Relaxed structures from a DFT study of these cases:
- an N vacancy with added 2 H near the interface of SiO2 on GaN(1-100)
- an N vacancy near the interface of SiO2 on GaN(1-100)

They can include metastable forms and reference structures, such as a clean host or a free molecule. Learned potentials proposed many of the starting structures, and made any amorphous part.

A periodic cell (Ga80H6N79O70Si35, charge +3), relaxed in r2SCAN:
270
Lattice="12.7344 0 0 0 10.3688 0 -0.7418 0.9081 25.2844" pbc="T T T"
N 10.884 4.692 0.438
Ga 10.9 2.717 0.587
N 4.561 4.834 0.607
Ga 10.927 7.923 0.633
Ga 1.39 8.03 0.602
N 10.851 9.874 0.623
N 1.462 10.018 0.593
Ga 1.398 2.784 0.666
N 7.703 4.602 0.705
N 1.387 4.737 0.662
Ga 7.738 8.007 0.671
Ga 4.587 2.877 0.782
Ga 4.545 8.058 0.787
N 4.618 10.009 0.817
Ga 7.729 2.688 0.933
N 7.695 9.975 0.891
Ga 12.516 0.227 1.47
Ga 9.328 5.354 1.543
Ga 12.476 5.414 1.462
N 12.509 2.175 1.568
Ga 6.158 5.42 1.634
Ga 2.961 5.471 1.574
N 9.338 7.301 1.619
N 12.542 7.364 1.58
Ga 9.346 0.199 1.699
Ga 2.983 0.276 1.675
N 9.402 2.142 1.723
N 2.977 2.226 1.674
N 2.919 7.411 1.666
N 6.157 7.363 1.667
Ga 6.146 0.259 1.817
N 6.106 2.198 1.823
Ga 12.508 2.815 3.397
N 2.968 4.804 3.431
N 9.342 4.765 3.425
N 12.502 4.777 3.352
Ga 9.347 7.964 3.441
Ga 12.526 8.001 3.402
N 12.523 9.964 3.368
Ga 2.964 2.849 3.483
Ga 9.37 2.814 3.506
N 6.146 4.796 3.491
Ga 2.94 8.019 3.481
Ga 6.158 7.994 3.492
N 9.349 9.92 3.516
N 2.964 9.976 3.495
Ga 6.146 2.847 3.588
N 6.147 9.942 3.603
Ga 1.348 0.247 4.343
Ga 1.348 5.424 4.317
Ga 10.942 5.414 4.329
Ga 4.54 0.246 4.432
Ga 7.769 0.224 4.426
Ga 10.959 0.219 4.355
N 1.354 2.2 4.379
N 7.771 2.182 4.447
N 10.96 2.174 4.412
Ga 4.543 5.439 4.381
Ga 7.763 5.416 4.372
N 1.352 7.374 4.401
N 4.542 7.383 4.411
N 7.757 7.36 4.408
N 10.952 7.362 4.38
N 4.534 2.198 4.457
Ga 1.359 2.838 6.196
Ga 10.938 2.83 6.218
N 1.36 4.792 6.197
N 4.556 4.796 6.246
N 7.76 4.784 6.239
N 10.935 4.784 6.207
Ga 1.367 8.019 6.212
Ga 4.555 8.018 6.227
Ga 7.754 8.009 6.22
Ga 10.947 8.008 6.198
N 1.364 9.975 6.213
N 10.943 9.962 6.223
Ga 4.553 2.845 6.253
Ga 7.767 2.832 6.252
N 4.548 9.969 6.273
N 7.759 9.96 6.271
Ga 2.946 5.434 7.115
Ga 6.164 5.429 7.131
Ga 9.356 5.421 7.137
Ga 12.514 5.43 7.124
N 9.355 7.372 7.138
Ga 2.947 10.621 7.12
Ga 6.157 10.613 7.128
Ga 9.357 10.613 7.134
Ga 12.519 10.612 7.12
N 2.947 2.202 7.152
N 6.162 2.198 7.171
N 9.356 2.196 7.192
N 12.518 2.195 7.165
N -0.203 7.38 7.183
N 2.959 7.386 7.169
N 6.15 7.38 7.165
Ga 2.963 2.856 8.947
Ga 9.346 8.027 8.932
Ga 9.342 2.847 9.007
Ga -0.232 2.857 8.962
Ga 6.178 2.854 8.973
N -0.224 4.806 9.007
N 2.944 4.805 8.99
N 6.171 4.804 9.007
N 9.358 4.793 9.017
Ga -0.194 8.017 8.998
Ga 2.979 8.035 8.976
Ga 6.158 8.019 8.976
N -0.221 9.97 8.996
N 2.956 9.987 8.994
N 6.158 9.969 8.986
N 9.343 9.982 8.999
Ga 1.354 10.623 9.85
Ga 4.576 10.619 9.831
N 1.37 2.204 9.88
N 4.567 2.198 9.877
Ga 7.774 5.419 9.926
Ga 1.358 5.458 9.902
Ga 4.554 5.451 9.851
N 7.769 7.373 9.879
N 10.926 7.37 9.899
Ga 7.738 10.639 9.873
Ga 10.93 10.647 9.878
N 7.744 2.222 9.969
N 10.937 2.226 9.963
Ga 10.933 5.416 9.955
N 1.432 7.404 9.989
N 4.549 7.404 9.959
Ga 1.34 2.882 11.647
Ga 4.597 2.892 11.646
Ga 7.784 8.041 11.648
Ga 10.864 8.085 11.642
N 4.544 4.835 11.688
N 4.547 9.961 11.74
N 7.701 9.985 11.707
N 10.912 9.993 11.723
Ga 10.943 2.829 11.798
Ga 7.735 2.861 11.804
N 7.8 4.806 11.82
N 1.317 4.867 11.781
Ga 1.456 8.036 11.82
Ga 4.574 8.007 11.785
N 1.393 9.955 11.774
N 10.924 4.81 11.862
H -0.185 7.618 12.074
Ga 2.973 10.758 12.332
N 2.969 2.259 12.532
N -0.149 2.073 12.645
Ga 6.151 5.378 12.643
N 6.23 7.352 12.607
Ga 9.299 10.621 12.613
N 6.103 2.167 12.731
N 9.338 2.174 12.677
Ga 2.971 5.39 12.674
N 9.368 7.453 12.707
Ga -0.244 10.462 12.705
Ga 6.147 10.587 12.676
Ga -0.245 5.175 12.907
Ga 9.346 5.451 12.859
N 3.034 7.393 13.067
H 9.35 2.447 13.664
H 12.25 6.669 13.876
O -0.186 9.157 14.064
Si 2.929 2.85 14.211
O 2.87 4.438 14.205
O 5.946 4.446 14.191
Si 6.3 7.933 14.244
O 5.882 9.521 14.232
O 9.104 9.817 14.21
Si 0.087 2.571 14.311
Si 5.794 2.865 14.344
Si 9.158 8.227 14.308
O -0.158 4.147 14.386
O 9.515 5.147 14.641
O 1.596 2.138 14.786
O 4.314 2.307 14.818
Si 3.535 7.49 14.813
O 5.099 7.081 14.931
O 7.745 7.646 14.888
Si 11.992 7.897 14.865
H 4.651 9.497 15.027
O 11.772 1.637 15.1
O 10.428 7.82 15.198
O 6.745 2.204 15.422
O 3.802 9.114 15.53
O 2.642 6.667 15.838
O 0.006 7.371 16.139
Si 9.452 4.688 16.195
O 10.392 3.389 16.385
Si 11.38 2.164 16.599
O 7.973 4.168 16.557
Si 7.321 2.731 16.852
O 8.246 1.467 17.161
O 0.023 2.675 17.255
O 9.859 5.763 17.33
Si 3.891 9.309 17.326
O 10.767 0.952 17.443
Si 2.752 6.527 17.505
O 2.675 10.337 17.472
Si 0.046 7.69 17.738
O 3.713 7.796 17.808
O 0.282 9.29 17.787
O 6.292 2.996 18.041
O 5.241 9.802 18.029
O 3.423 5.181 18.058
Si 9.342 1.012 18.224
O 1.306 6.764 18.17
O 11.459 7.354 18.543
Si 1.442 10.119 18.536
O 9.013 9.924 18.744
Si 0.435 2.612 18.825
Si 10.118 6.469 18.77
O 1.588 3.673 19.044
O 0.964 1.127 19.155
O 4.099 2.837 19.245
O 8.858 7.401 19.165
O 9.397 2.173 19.346
Si 3.102 4.104 19.268
Si 5.691 2.623 19.491
O 2 9.125 19.634
O 11.908 2.966 19.735
Si 5.652 9.932 19.66
Si 8.543 8.838 19.833
O 6.06 1.102 19.854
O 10.427 5.504 20.032
O 6.929 9.004 20.023
Si 10.598 2.336 20.436
O 4.363 9.637 20.598
O 6.276 3.5 20.711
O 3.221 4.731 20.732
O 3.356 7.278 20.813
O 10.958 0.836 20.878
Si 2.973 8.824 20.872
O 8.175 5.254 21.225
O 5.531 5.932 21.222
O 9.434 9.056 21.178
Si 9.762 4.973 21.42
O 10.081 3.385 21.538
Si 3.927 5.952 21.488
Si 6.662 4.816 21.565
O 12.066 8.934 21.772
Si 10.727 9.867 21.767
O 2.055 9.117 22.142
O 10.369 5.667 22.776
Si 0.575 9.253 22.801
O 3.489 5.849 23.051
O 0.309 10.841 23.112
O 6.61 4.674 23.182
O 10.518 10.428 23.259
O 2.628 0.877 23.828
O 8.209 11.034 23.805
O 8.266 6.557 23.932
O 5.427 11.069 23.875
Si 9.87 6.434 24.124
Si 1.093 1.272 24.247
O 5.627 6.843 24.152
O 0.545 8.391 24.16
Si 9.744 1.027 24.259
Si 6.877 5.847 24.259
Si 4.031 6.638 24.347
O 10.093 2.59 24.359
O 0.78 2.834 24.353
O 10.426 7.905 24.355
Si 6.862 1.166 24.529
Si 4.028 1.298 24.484
O 4.071 2.893 24.527
O 3.459 8.115 24.503
H 7.079 8.717 24.45
O 6.968 2.738 24.654
H 0.672 5.989 24.981

A periodic cell (Ga80H6N79O70Si35, charge +2, net moment 1 μB), relaxed in r2SCAN:
270
Lattice="12.7344 0 0 0 10.3688 0 -0.7418 0.9081 25.2844" pbc="T T T"
N 10.893 4.703 0.414
Ga 10.907 2.727 0.585
N 4.575 4.844 0.621
Ga 10.935 7.934 0.631
Ga 1.397 8.042 0.611
N 10.856 9.887 0.623
N 1.468 10.03 0.59
Ga 1.406 2.795 0.665
N 7.714 4.615 0.697
N 1.398 4.749 0.658
Ga 7.743 8.017 0.675
Ga 4.596 2.886 0.787
Ga 4.553 8.067 0.792
N 4.624 10.02 0.812
Ga 7.736 2.7 0.933
N 7.701 9.984 0.887
Ga 12.523 0.239 1.476
Ga 9.338 5.366 1.542
Ga 12.486 5.425 1.46
N 12.515 2.189 1.561
Ga 6.17 5.431 1.645
Ga 2.97 5.482 1.583
N 9.347 7.312 1.613
N 12.546 7.376 1.577
Ga 9.35 0.211 1.704
Ga 2.99 0.286 1.677
N 2.983 2.236 1.669
N 9.409 2.156 1.718
N 2.927 7.423 1.668
N 6.164 7.374 1.669
Ga 6.152 0.27 1.819
N 6.115 2.209 1.821
N 12.507 4.789 3.342
Ga 12.513 2.827 3.397
N 2.974 4.814 3.428
N 9.349 4.777 3.415
Ga 9.352 7.976 3.445
Ga 12.53 8.012 3.405
N 12.529 9.976 3.361
Ga 9.374 2.825 3.507
Ga 2.969 2.86 3.485
N 6.154 4.806 3.489
Ga 2.946 8.031 3.488
Ga 6.162 8.006 3.5
N 9.353 9.933 3.512
N 2.97 9.988 3.49
Ga 6.151 2.857 3.591
N 6.151 9.954 3.597
Ga 1.354 0.257 4.347
Ga 1.354 5.435 4.321
Ga 10.948 5.426 4.328
Ga 7.771 0.236 4.431
Ga 10.964 0.231 4.357
Ga 4.544 0.256 4.438
N 1.359 2.212 4.369
N 4.539 2.209 4.449
N 7.777 2.194 4.44
N 10.965 2.186 4.403
Ga 4.549 5.449 4.386
Ga 7.769 5.428 4.376
N 1.356 7.386 4.397
N 4.547 7.394 4.412
N 7.764 7.372 4.406
N 10.957 7.374 4.375
Ga 1.365 2.847 6.197
Ga 10.943 2.841 6.217
N 1.365 4.802 6.186
N 4.562 4.806 6.236
N 7.761 4.796 6.229
N 10.938 4.796 6.194
Ga 1.373 8.03 6.219
Ga 4.557 8.03 6.239
Ga 7.753 8.023 6.229
Ga 10.953 8.021 6.203
N 1.37 9.984 6.2
N 10.948 9.974 6.212
Ga 7.766 2.843 6.254
Ga 4.556 2.854 6.256
N 4.551 9.979 6.265
N 7.757 9.972 6.265
Ga 2.951 0.258 7.132
N 2.951 2.21 7.14
N 12.522 2.205 7.149
Ga 2.953 5.443 7.118
Ga 6.166 5.441 7.137
Ga 9.357 5.432 7.131
Ga 12.52 5.44 7.121
N 9.361 7.384 7.135
Ga -0.206 10.621 7.124
Ga 6.152 10.622 7.146
Ga 9.359 10.623 7.128
N 6.164 2.21 7.163
N 9.358 2.208 7.178
N -0.201 7.391 7.179
N 2.96 7.395 7.171
N 6.153 7.392 7.167
Ga 2.968 2.855 8.949
Ga 9.344 8.043 8.935
Ga -0.219 2.859 8.958
Ga 6.166 2.86 8.979
Ga 9.337 2.856 9.002
N -0.22 4.812 8.986
N 2.955 4.809 8.971
N 6.172 4.814 8.996
N 9.354 4.805 8.996
Ga -0.18 8.037 9.005
Ga 2.982 8.047 8.996
Ga 6.146 8.038 8.992
N -0.21 9.984 8.976
N 2.959 9.99 8.976
N 6.147 9.985 8.985
N 9.344 9.994 8.978
N 1.37 2.203 9.857
N 4.567 2.208 9.868
N 10.936 2.233 9.936
Ga 7.77 5.431 9.918
Ga 10.933 5.424 9.925
Ga 1.37 5.461 9.886
Ga 4.556 5.46 9.864
N 7.773 7.386 9.877
N 10.938 7.378 9.901
Ga 1.379 10.612 9.889
Ga 4.549 10.619 9.89
Ga 7.734 10.648 9.866
Ga 10.939 10.653 9.853
N 7.743 2.234 9.956
N 1.417 7.405 9.996
N 4.549 7.411 9.971
Ga 1.387 2.845 11.639
Ga 7.762 8.064 11.65
Ga 10.861 8.106 11.641
Ga 4.557 2.872 11.658
N 1.356 4.847 11.73
N 4.553 4.831 11.683
N 1.393 9.963 11.73
N 4.525 9.988 11.724
N 7.717 10.004 11.687
N 10.909 10.01 11.691
Ga 10.946 2.83 11.772
Ga 7.711 2.868 11.8
N 7.795 4.816 11.801
N 10.914 4.815 11.814
Ga 4.567 8.054 11.817
Ga 1.461 8.048 11.86
N 2.964 2.25 12.536
N -0.16 2.094 12.629
Ga 6.141 5.412 12.638
N 6.239 7.368 12.61
Ga -0.215 10.474 12.644
Ga 9.298 10.63 12.596
N 6.1 2.183 12.732
N 9.335 2.185 12.653
Ga 2.988 5.433 12.672
N 9.379 7.45 12.717
Ga 2.966 10.637 12.718
Ga 6.118 10.587 12.664
Ga -0.209 5.22 12.77
Ga 9.343 5.453 12.799
N 3.059 7.394 13.098
H 9.358 2.459 13.637
H 12.142 6.747 13.787
O -0.332 9.193 14.045
Si 2.913 2.882 14.182
O 2.848 4.471 14.178
O 6.008 4.477 14.189
O 6.07 9.58 14.194
O 9.222 9.814 14.207
H 2.831 10.286 14.187
Si 0.056 2.667 14.269
Si 5.783 2.902 14.332
O -0.228 4.245 14.297
Si 6.301 8.001 14.252
Si 9.146 8.231 14.3
O 9.485 5.038 14.605
O 1.541 2.266 14.8
O 4.308 2.402 14.835
Si 11.956 7.888 14.818
O 5.14 7.104 14.933
Si 3.565 7.529 14.902
O 7.76 7.637 14.897
O 11.695 1.8 15.093
O 10.379 7.755 15.272
O 6.753 2.282 15.432
O 3.659 8.968 15.688
O 2.743 6.531 15.879
Si 9.434 4.622 16.137
O -0.012 7.338 16.081
H 10.045 6.76 16.529
Si 11.421 2.213 16.634
O 10.5 3.536 16.612
O 8.015 4.174 16.696
Si 7.287 2.733 16.881
O 9.828 5.995 17.149
O 8.238 1.48 17.161
O 0.093 2.613 17.287
Si 3.904 9.209 17.296
O 10.757 0.993 17.435
Si 2.795 6.461 17.525
Si 0.124 7.663 17.669
O 0.374 9.254 17.709
O 2.796 10.333 17.674
O 3.674 7.743 17.963
O 5.296 9.672 18.003
O 6.276 2.988 18.083
O 3.434 5.117 18.14
O 1.295 6.661 18.125
Si 9.336 1.033 18.22
O 11.492 7.362 18.475
Si 1.483 10.063 18.577
Si 10.156 6.557 18.817
O 9.015 9.946 18.758
Si 0.456 2.539 18.865
O 1.595 3.597 19.133
O 0.918 1.041 19.213
O 8.882 7.444 19.162
O 4.096 2.777 19.319
Si 3.105 4.047 19.333
O 9.381 2.178 19.36
Si 5.684 2.566 19.526
Si 5.625 9.865 19.613
O 11.9 2.943 19.723
O 1.864 9.018 19.711
O 6.047 1.035 19.839
Si 8.53 8.88 19.859
O 10.399 5.47 19.958
O 6.927 8.981 20.056
Si 10.595 2.328 20.435
O 4.32 9.574 20.541
O 6.294 3.433 20.749
O 3.207 4.661 20.807
O 10.946 0.833 20.888
O 3.32 7.221 20.87
Si 2.939 8.768 20.874
O 8.162 5.242 21.18
O 5.512 5.879 21.225
O 9.446 9.052 21.19
Si 9.742 4.971 21.4
O 10.091 3.397 21.529
Si 3.91 5.901 21.527
Si 6.656 4.779 21.565
O 12.075 8.934 21.784
Si 10.739 9.868 21.787
O 2.08 9.111 22.18
O 10.357 5.708 22.723
Si 0.593 9.255 22.811
O 3.491 5.813 23.095
O 0.319 10.844 23.111
O 6.647 4.67 23.182
O 10.527 10.437 23.271
O 2.634 0.898 23.826
O 8.215 11.042 23.801
O 8.271 6.569 23.91
O 5.433 11.082 23.87
Si 9.874 6.45 24.107
O 5.633 6.839 24.132
Si 1.098 1.282 24.248
O 0.543 8.395 24.17
Si 9.746 1.038 24.267
O 0.776 2.844 24.348
Si 6.888 5.854 24.254
O 10.425 7.921 24.34
O 10.094 2.603 24.351
Si 4.04 6.637 24.364
Si 6.867 1.173 24.529
Si 4.035 1.311 24.485
O 4.083 2.907 24.528
O 3.472 8.115 24.509
H 7.076 8.723 24.453
O 6.977 2.745 24.654
H 0.688 6.005 24.979

A periodic cell (Ga80H6N79O70Si35, charge +1), relaxed in r2SCAN:
270
Lattice="12.7344 0 0 0 10.3688 0 -0.7418 0.9081 25.2844" pbc="T T T"
N 10.874 4.692 0.434
Ga 10.895 2.719 0.59
N 4.556 4.841 0.621
Ga 10.923 7.924 0.634
Ga 1.384 8.04 0.613
N 10.846 9.878 0.632
N 1.457 10.028 0.598
Ga 1.392 2.792 0.674
N 7.692 4.615 0.705
N 1.381 4.746 0.665
Ga 7.729 8.014 0.683
Ga 4.582 2.885 0.793
Ga 4.536 8.062 0.791
N 4.611 10.016 0.82
Ga 7.723 2.7 0.939
N 7.689 9.982 0.897
Ga 12.511 0.235 1.484
Ga 9.32 5.362 1.548
Ga 12.469 5.421 1.468
N 12.503 2.185 1.572
Ga 6.149 5.431 1.647
Ga 2.954 5.481 1.587
N 9.332 7.31 1.62
N 12.536 7.373 1.585
Ga 9.341 0.208 1.709
Ga 2.977 0.285 1.685
N 2.971 2.235 1.678
N 9.396 2.153 1.725
N 2.912 7.422 1.676
N 6.145 7.373 1.673
Ga 6.138 0.269 1.825
N 6.101 2.208 1.827
Ga 12.503 2.828 3.407
N 2.961 4.816 3.434
N 9.337 4.779 3.424
N 12.497 4.79 3.352
Ga 12.521 8.013 3.414
N 12.52 9.977 3.372
Ga 9.364 2.827 3.514
Ga 2.958 2.861 3.494
N 6.138 4.809 3.493
Ga 2.932 8.032 3.496
Ga 6.143 8.008 3.504
Ga 9.341 7.977 3.451
N 9.343 9.935 3.521
N 2.958 9.989 3.499
Ga 6.138 2.86 3.597
N 6.136 9.956 3.604
Ga 1.343 5.438 4.333
Ga 10.937 5.429 4.338
Ga 7.758 0.24 4.435
Ga 10.955 0.234 4.368
Ga 1.344 0.259 4.362
Ga 4.532 0.259 4.45
N 1.349 2.214 4.381
N 7.765 2.198 4.444
N 10.955 2.19 4.412
Ga 7.755 5.432 4.38
Ga 4.535 5.453 4.395
N 1.346 7.389 4.411
N 4.53 7.398 4.423
N 7.745 7.376 4.4
N 10.948 7.378 4.381
N 4.528 2.212 4.457
Ga 1.358 2.852 6.211
Ga 10.937 2.85 6.229
N 1.358 4.807 6.197
N 4.551 4.812 6.242
N 7.751 4.803 6.232
N 10.933 4.805 6.203
Ga 1.365 8.033 6.238
Ga 7.733 8.029 6.221
Ga 10.946 8.026 6.214
N 1.363 9.99 6.216
N 10.943 9.982 6.224
Ga 4.548 2.859 6.266
Ga 7.756 2.852 6.259
Ga 4.537 8.033 6.256
N 4.54 9.984 6.276
N 7.743 9.981 6.266
Ga 9.345 0.268 7.128
Ga 12.522 0.258 7.144
N 2.946 2.212 7.15
Ga 2.945 5.449 7.136
Ga 6.156 5.45 7.145
Ga 9.349 5.444 7.138
Ga 12.514 5.451 7.139
N 9.337 7.393 7.107
Ga 2.945 0.259 7.152
Ga 6.143 0.261 7.158
N 6.157 2.217 7.169
N 9.35 2.221 7.181
N 12.515 2.212 7.164
N -0.204 7.402 7.194
N 2.945 7.402 7.204
N 6.136 7.401 7.165
Ga 9.316 8.051 8.908
Ga -0.219 2.875 8.975
Ga 2.971 2.86 8.96
Ga 6.166 2.872 8.988
Ga 9.33 2.882 9.006
N -0.22 4.827 9
N 2.953 4.815 8.982
N 6.169 4.824 8.996
N 9.353 4.824 9.001
Ga -0.193 8.036 9.038
Ga 6.128 8.046 8.995
N -0.215 9.995 9.004
N 2.961 9.984 8.998
N 6.142 9.997 8.994
N 9.326 10.011 8.972
Ga 2.961 8.035 9.051
N 10.883 7.405 9.828
Ga 10.906 10.69 9.834
N 1.375 2.192 9.864
N 4.57 2.213 9.876
N 10.929 2.267 9.943
Ga 1.37 5.471 9.915
Ga 4.558 5.466 9.88
Ga 7.767 5.452 9.926
Ga 10.931 5.461 9.947
N 7.749 7.405 9.854
Ga 1.393 10.6 9.902
Ga 4.553 10.624 9.914
Ga 7.729 10.667 9.882
N 7.743 2.251 9.962
N 4.548 7.417 9.992
N 1.403 7.413 10.08
Ga 1.437 2.899 11.626
Ga 7.768 8.084 11.634
Ga 10.841 8.142 11.582
Ga 4.581 2.88 11.671
N 1.387 4.845 11.737
N 4.577 4.835 11.692
N 4.535 9.992 11.743
N 7.729 10.033 11.7
N 10.871 10.081 11.693
Ga 7.72 2.894 11.812
Ga 10.933 2.918 11.778
N 7.809 4.833 11.794
N 10.959 4.875 11.844
N 1.401 9.934 11.802
H 12.371 7.955 11.895
Ga 4.589 8.053 11.854
Ga 1.43 7.988 12.019
Ga -0.223 10.664 12.372
N 2.984 2.248 12.538
N -0.138 2.176 12.581
N 6.269 7.383 12.62
N 9.357 7.478 12.605
Ga 9.288 10.679 12.647
N 6.115 2.191 12.74
N 9.344 2.236 12.682
Ga 3.012 5.439 12.682
Ga 6.168 5.429 12.652
Ga 6.132 10.595 12.683
Ga 9.357 5.491 12.821
Ga 2.993 10.644 12.755
Ga -0.143 5.214 12.87
N 3.133 7.392 13.121
O 0.279 6.89 13.583
H 9.355 2.548 13.657
Si 2.93 2.883 14.184
O 2.837 4.468 14.18
O 5.996 4.481 14.189
Si 9.303 8.195 14.228
O 6.133 9.589 14.209
O 9.363 9.792 14.212
H 2.878 10.282 14.222
Si 0.075 2.617 14.277
Si 5.801 2.905 14.347
O -0.287 4.165 14.345
Si 6.406 8.013 14.268
O 9.361 5.125 14.61
H -0.034 9.106 14.596
O 1.571 2.244 14.795
O 4.32 2.405 14.838
Si 12.275 7.688 14.821
Si 3.659 7.494 14.931
O 10.664 7.628 14.876
O 7.89 7.671 14.859
O 5.247 7.114 14.965
O 11.804 1.614 15.052
O 6.755 2.267 15.444
O 3.713 8.94 15.699
O 2.845 6.494 15.914
O 10.252 3.3 16.226
Si 9.389 4.67 16.16
O -0.02 7.003 16.176
Si 11.301 2.139 16.514
O 7.939 4.199 16.694
Si 7.272 2.749 16.901
O 8.161 1.46 17.236
O 10.698 0.894 17.327
O -0.162 2.76 17.277
O 9.925 5.713 17.291
Si 3.933 9.186 17.309
Si 2.862 6.418 17.565
O 0.447 9.067 17.609
Si 0.135 7.477 17.712
O 2.805 10.299 17.652
O 3.709 7.728 17.997
O 5.319 9.664 18.009
O 6.229 2.97 18.097
Si 9.334 1.006 18.204
O 3.525 5.076 18.172
O 1.379 6.567 18.204
Si 1.45 9.99 18.482
O 11.546 7.262 18.581
Si 10.165 6.427 18.734
Si 0.389 2.525 18.781
O 9.024 9.949 18.814
O 0.763 0.973 18.963
O 1.649 3.467 18.954
O 8.927 7.4 19.114
O 9.503 2.203 19.282
Si 3.1 3.993 19.325
O 4.11 2.744 19.432
Si 5.705 2.524 19.554
Si 5.659 9.823 19.619
O 1.846 9.067 19.717
Si 8.562 8.8 19.837
O 6.078 0.993 19.863
O 12.005 2.921 19.861
O 10.391 5.452 20.014
O 6.948 8.916 20.046
Si 10.628 2.324 20.448
O 4.337 9.534 20.535
O 6.342 3.371 20.784
O 3.06 4.654 20.793
O 10.906 0.812 20.909
O 3.287 7.21 20.871
Si 2.931 8.766 20.856
O 8.132 5.245 21.225
O 5.435 5.78 21.205
O 9.447 8.988 21.201
Si 9.722 4.951 21.404
O 10.046 3.363 21.536
Si 3.835 5.861 21.508
Si 6.634 4.746 21.575
O 12.075 8.925 21.793
Si 10.719 9.834 21.785
O 2.083 9.111 22.178
O 10.329 5.655 22.764
Si 0.592 9.253 22.806
O 3.455 5.798 23.093
O 0.311 10.842 23.116
O 6.607 4.668 23.199
O 10.513 10.399 23.283
O 2.624 0.896 23.835
O 8.206 11.034 23.813
O 8.25 6.573 23.935
O 5.424 11.08 23.882
Si 9.855 6.43 24.116
O 5.608 6.839 24.133
O 0.544 8.399 24.173
Si 9.744 1.02 24.267
Si 1.087 1.279 24.253
Si 6.865 5.854 24.258
O 10.096 2.584 24.363
O 0.77 2.842 24.358
Si 4.015 6.628 24.354
O 10.422 7.896 24.357
Si 6.86 1.169 24.537
Si 4.025 1.308 24.492
O 4.074 2.904 24.537
O 3.448 8.106 24.513
H 7.052 8.722 24.461
O 6.974 2.741 24.662
H 0.669 6 24.986
